Relaxed structures: HfSi on InGaAs2(001)

The contact is strained to fit the semiconductor's face, in one or more orientations, and the learned potential PET-MAD chose the terminations. DFT then relaxed each cell, with the semiconductor's middle held.

A periodic cell with two interfaces (As56Ga24Hf51In24Si40), relaxed in r2SCAN:
195
Lattice="4.1541 8.3083 0 -8.3083 8.3083 0 -1.1693 6.8321 41.3037" pbc="T T T"
As -2.077 4.154 0
As 2.077 4.154 0
As -6.231 8.308 0
As -2.077 8.308 0
As 2.077 8.308 0
As -2.077 12.462 0
In -2.077 6.231 1.597
In 2.077 6.231 1.597
In -6.231 10.385 1.597
In -2.077 10.385 1.597
In 2.077 10.385 1.597
In -2.077 14.54 1.597
As 0 2.077 3.195
As -4.154 6.231 3.195
As 0 6.231 3.195
As -4.154 10.385 3.195
As 0 10.385 3.195
As -4.154 14.54 3.195
Ga 0 4.154 4.557
Ga -4.154 8.308 4.557
Ga 0 8.308 4.557
Ga -4.154 12.462 4.557
Ga 0 12.462 4.557
Ga -4.154 16.617 4.557
As -2.086 4.208 5.925
As -6.244 8.271 5.926
As -2.07 8.275 5.933
As 2.081 8.335 5.861
As -6.238 12.488 5.921
As -2.067 12.499 5.982
In 2.018 10.403 7.436
In 2.131 6.305 7.466
In -6.145 10.377 7.466
In -2.216 10.362 7.509
In -2.068 6.235 7.604
In -2.066 14.578 7.658
As -0.063 1.976 9.082
As 0.104 6.321 9.108
As 0.029 9.973 9.149
As -4.212 10.087 9.168
As -4.234 14.684 9.219
As -4.102 6.069 9.267
Ga -4.273 12.348 10.005
Ga 0.312 4.18 10.182
Ga -0.333 12.104 10.255
Ga 0.174 8.001 10.99
Hf 2.293 10.483 11.046
Ga -4.558 16.321 11.233
As -2.348 12.674 11.416
Ga -3.945 7.049 11.586
As -6.184 11.601 11.616
As -0.836 4.454 12.39
As -2.936 9.301 12.515
As -2.193 16.04 12.474
As -5.454 14.347 12.564
As 0.293 10.962 12.653
Hf -1.755 6.903 13.339
Hf 1.648 8.43 13.305
Hf -4.108 11.775 13.302
Hf -7.567 10.096 13.351
Hf -0.983 13.532 13.435
Hf -7.135 13.355 14.369
Hf -4.643 8.482 14.496
Hf -1.304 10.058 14.542
Hf 2.037 11.723 14.492
Hf -3.769 15.072 14.517
Si -0.096 7.699 15.236
Si -5.889 10.997 15.241
Si -3.412 6.076 15.275
Si -2.599 12.692 15.309
Si -5.097 17.629 15.281
Si -1.085 5.536 15.867
Si -3.577 10.515 15.927
Si -0.259 12.198 15.925
Si -6.089 15.456 15.895
Si -2.768 17.177 15.924
Hf -8.182 11.409 16.736
Hf -2.353 8.077 16.785
Hf 0.955 9.735 16.761
Hf -4.871 13.052 16.755
Hf -1.54 14.742 16.78
Hf 0.529 6.417 17.847
Hf -5.284 9.757 17.851
Hf -1.95 11.413 17.865
Hf 1.377 13.084 17.854
Hf -4.46 16.382 17.86
Si -3.99 7.174 18.714
Si -0.661 8.829 18.716
Si 2.658 10.494 18.697
Si -6.49 12.146 18.701
Si -3.167 13.816 18.711
Si -0.521 4.374 19.305
Si -3.009 9.361 19.307
Si 0.32 11.028 19.302
Si -5.511 14.338 19.304
Si -2.182 16.011 19.307
Hf -1.724 6.787 20.163
Hf 1.597 8.449 20.162
Hf -4.218 11.773 20.16
Hf -0.893 13.441 20.163
Hf -3.392 18.416 20.158
Hf -3.807 15.097 21.249
Hf -4.631 8.45 21.255
Hf -1.305 10.115 21.254
Hf 2.012 11.768 21.255
Hf -7.131 13.432 21.252
Si -0.105 7.697 22.109
Si -5.919 11.019 22.105
Si -2.589 12.688 22.106
Si 0.727 14.351 22.116
Si -5.095 17.665 22.108
Si -1.084 5.505 22.714
Si -3.568 10.492 22.704
Si -0.249 12.157 22.708
Si -6.074 15.474 22.704
Si -2.749 17.135 22.705
Hf -4.854 13.074 23.542
Hf -4.047 19.71 23.543
Hf -2.361 8.09 23.564
Hf 0.943 9.746 23.56
Hf -1.543 14.743 23.564
Hf -5.271 9.728 24.629
Hf -1.952 11.42 24.647
Hf -4.45 16.38 24.646
Hf 1.36 13.076 24.662
Hf -7.77 14.723 24.655
Si -0.67 8.857 25.538
Si -6.502 12.183 25.454
Si -3.168 13.852 25.505
Si 0.151 15.53 25.53
Si -5.682 18.807 25.516
Si -8.844 12.648 26.148
Si -5.493 14.321 26.119
Si -3 9.396 26.158
Si 0.287 11.054 26.173
Si -2.183 16.006 26.204
Hf -1.7 6.723 26.948
Hf -4.251 11.761 26.898
Hf -3.345 18.386 26.857
Hf -0.889 13.453 26.956
Hf -6.689 16.696 26.99
Hf -7.085 13.334 28.01
Hf -4.614 8.589 28.06
Hf -1.315 10.206 28.116
Hf 1.983 11.705 28.091
Hf -3.871 15.077 28.099
As -2.611 12.607 28.808
As -0.227 7.68 28.893
As -5.898 10.889 28.867
As 0.68 14.491 28.919
As -4.952 17.79 28.866
As -6.141 15.203 29.674
As 0.365 10.894 30.048
In -3.019 9.041 30.669
In -3.155 16.738 30.835
In -7.6 12.868 30.851
In -3.328 13.66 31.108
In 0.794 13.166 31.234
In -7.252 17.163 31.453
As -1.034 17.233 32.446
As -5.461 13.084 32.561
As -1.247 8.832 32.693
As -1.307 13.178 32.747
As -5.343 21.385 32.695
As -5.052 17.189 32.773
Ga -5.289 10.976 33.887
Ga -1.214 10.974 34.009
Ga -1.177 15.271 34.019
Ga -1.213 6.819 34.091
Ga -5.336 15.101 34.052
Ga -5.278 19.292 34.063
As -3.276 10.985 35.369
As 0.899 10.984 35.359
As -7.417 15.142 35.399
As -3.249 15.144 35.402
As 0.867 15.142 35.416
As -3.178 19.305 35.369
In -3.246 8.909 36.981
In -7.401 13.063 36.981
In -3.246 13.063 36.981
In 0.908 13.063 36.981
In -7.401 17.218 36.981
In -3.246 17.218 36.981
As -1.169 8.909 38.578
As -5.323 13.063 38.578
As -1.169 13.063 38.578
As -5.323 17.218 38.578
As -1.169 17.218 38.578
As -5.323 21.372 38.578
Ga -1.169 6.832 39.941
Ga -5.323 10.986 39.941
Ga -1.169 10.986 39.941
Ga -5.323 15.14 39.941
Ga -1.169 15.14 39.941
Ga -5.323 19.295 39.941

A periodic cell with two interfaces (As46Ga20Hf42In20Si32), relaxed in r2SCAN:
160
Lattice="4.1541 8.3083 0 -8.3083 4.1541 0 1.8669 -3.9212 39.7828" pbc="T T T"
As -6.231 4.154 0
As -2.077 4.154 0
As 2.077 4.154 0
As -2.077 8.308 0
As 2.077 8.308 0
In -2.077 2.077 1.597
In -6.231 6.231 1.597
In -2.077 6.231 1.597
In 2.077 6.231 1.597
In -2.077 10.385 1.597
As -4.154 2.077 3.195
As 0 2.077 3.195
As -4.154 6.231 3.195
As 0 6.231 3.195
As -4.154 10.385 3.195
Ga 0 0 4.557
Ga -4.154 4.154 4.557
Ga 0 4.154 4.557
Ga -4.154 8.308 4.557
Ga 0 8.308 4.557
As -6.228 4.099 5.916
As -2.085 4.124 5.895
As -2.096 8.341 5.922
As 2.084 8.259 5.895
As 2.09 4.166 5.954
In -2.143 6.22 7.435
In -2.019 2.026 7.461
In -6.135 6.181 7.481
In 2.127 6.253 7.595
In -2.247 10.379 7.603
As -4.142 1.988 8.977
As 0.086 2.033 9.037
As -0.099 6.233 9.037
As -4.109 6.213 9.179
As 4.078 6.476 9.339
Ga -3.964 4.003 10.35
Ga 0.151 4.14 10.293
Ga -0.194 8.298 10.385
Ga -4.269 8.412 10.423
Ga -0.056 0.646 11.133
As -1.867 3.357 11.644
As 1.73 7.766 11.832
As -2.242 9.103 11.766
As -5.696 3.972 11.997
As 1.889 4.114 12.163
As -2.065 5.917 12.533
Hf -1.663 1.46 13.423
Hf -3.973 7.666 13.382
Hf -0.439 7.868 13.423
Hf 1.563 1.657 13.468
Hf -6.531 2.27 14.01
Hf -3.81 4.317 14.024
Hf 2.381 6.299 14.009
Hf -0.392 4.364 14.059
Si -0.101 -0.059 14.866
Si -4.076 1.69 14.852
Si 2.114 3.761 14.992
Si -2.216 6.314 14.96
Si -2.11 2.914 15.612
Si -6.083 4.412 15.618
Si 0.184 6.48 15.601
Si -4.154 9.138 15.579
Hf -2.399 0.212 16.397
Hf 0.365 2.198 16.392
Hf -4.482 6.44 16.411
Hf -1.663 8.476 16.413
Hf 0.444 -1.242 17.208
Hf -4.429 3.002 17.185
Hf -1.622 5.011 17.192
Hf 1.817 5.091 17.232
Si 2.031 0.797 18.003
Si -1.944 2.335 18.003
Si -0.039 7.041 17.996
Si -3.997 8.56 17.997
Si 0.082 3.593 18.706
Si -3.89 5.145 18.703
Si 2.329 7.247 18.71
Si -1.99 9.833 18.71
Hf -3.665 0.876 19.527
Hf -0.227 0.939 19.525
Hf 2.573 2.941 19.52
Hf -2.295 7.165 19.533
Hf -5.7 3.655 20.29
Hf -2.253 3.71 20.29
Hf 0.538 5.739 20.279
Hf 3.98 5.811 20.274
Si -2.024 -0.543 21.112
Si 0.228 3.068 21.103
Si -4.096 5.65 21.094
Si -1.844 9.302 21.103
Si 0.339 -0.354 21.814
Si -3.976 2.252 21.805
Si 2.25 4.336 21.792
Si -1.726 5.852 21.806
Hf 1.938 1.663 22.616
Hf -3.564 7.796 22.575
Hf -0.141 7.882 22.616
Hf -1.497 1.606 22.658
Hf -6.292 2.403 23.396
Hf -3.541 4.374 23.406
Hf -0.098 4.443 23.401
Hf 2.695 6.454 23.384
Si 0.128 0.156 24.218
Si -3.822 1.69 24.172
Si 2.404 3.774 24.159
Si -1.904 6.4 24.207
Si 4.446 5.024 24.784
Si 2.404 0.481 25.015
Si 0.448 6.629 24.958
Si -1.894 2.959 25.057
Hf -4.161 6.547 25.632
Hf 0.606 2.371 25.651
Hf -1.41 8.556 25.719
Hf -2.143 0.324 25.774
Hf -4.321 3.106 26.321
Hf 2.144 5.141 26.345
Hf 0.726 -1.229 26.456
Hf -1.23 5.129 26.463
As 4.637 4.483 27.278
As -0.401 0.602 27.883
As -3.939 0.798 27.854
Hf 2.219 1.362 27.942
As -3.403 5.12 27.909
As 0.576 3.797 28.024
Hf -2.006 2.667 28.135
In -5.409 2.766 29.002
In -0.412 6.592 29.046
In -0.356 -2.011 29.477
In 4.256 3.085 29.722
In -0.12 2.295 30.292
As 1.636 6.451 30.944
As -2.614 2.391 30.982
As 1.748 -1.916 31.237
As 2.194 2.12 31.217
As -2.073 6.501 31.229
Ga -2.327 0.222 32.347
Ga 1.885 4.424 32.44
Ga -2.278 4.378 32.473
Ga 1.876 0.114 32.628
Ga -2.202 8.49 32.601
As -0.275 0.233 33.833
As -0.187 4.369 33.839
As -4.284 0.245 33.893
As -4.32 4.373 33.897
As 3.953 4.396 33.853
In -0.21 -1.844 35.46
In -4.364 2.31 35.46
In -0.21 2.31 35.46
In 3.944 2.31 35.46
In -0.21 6.464 35.46
As 1.867 -1.844 37.057
As -2.287 2.31 37.057
As 1.867 2.31 37.057
As -2.287 6.464 37.057
As 1.867 6.464 37.057
Ga -2.287 0.233 38.42
Ga 1.867 0.233 38.42
Ga -2.287 4.387 38.42
Ga 1.867 4.387 38.42
Ga -2.287 8.541 38.42
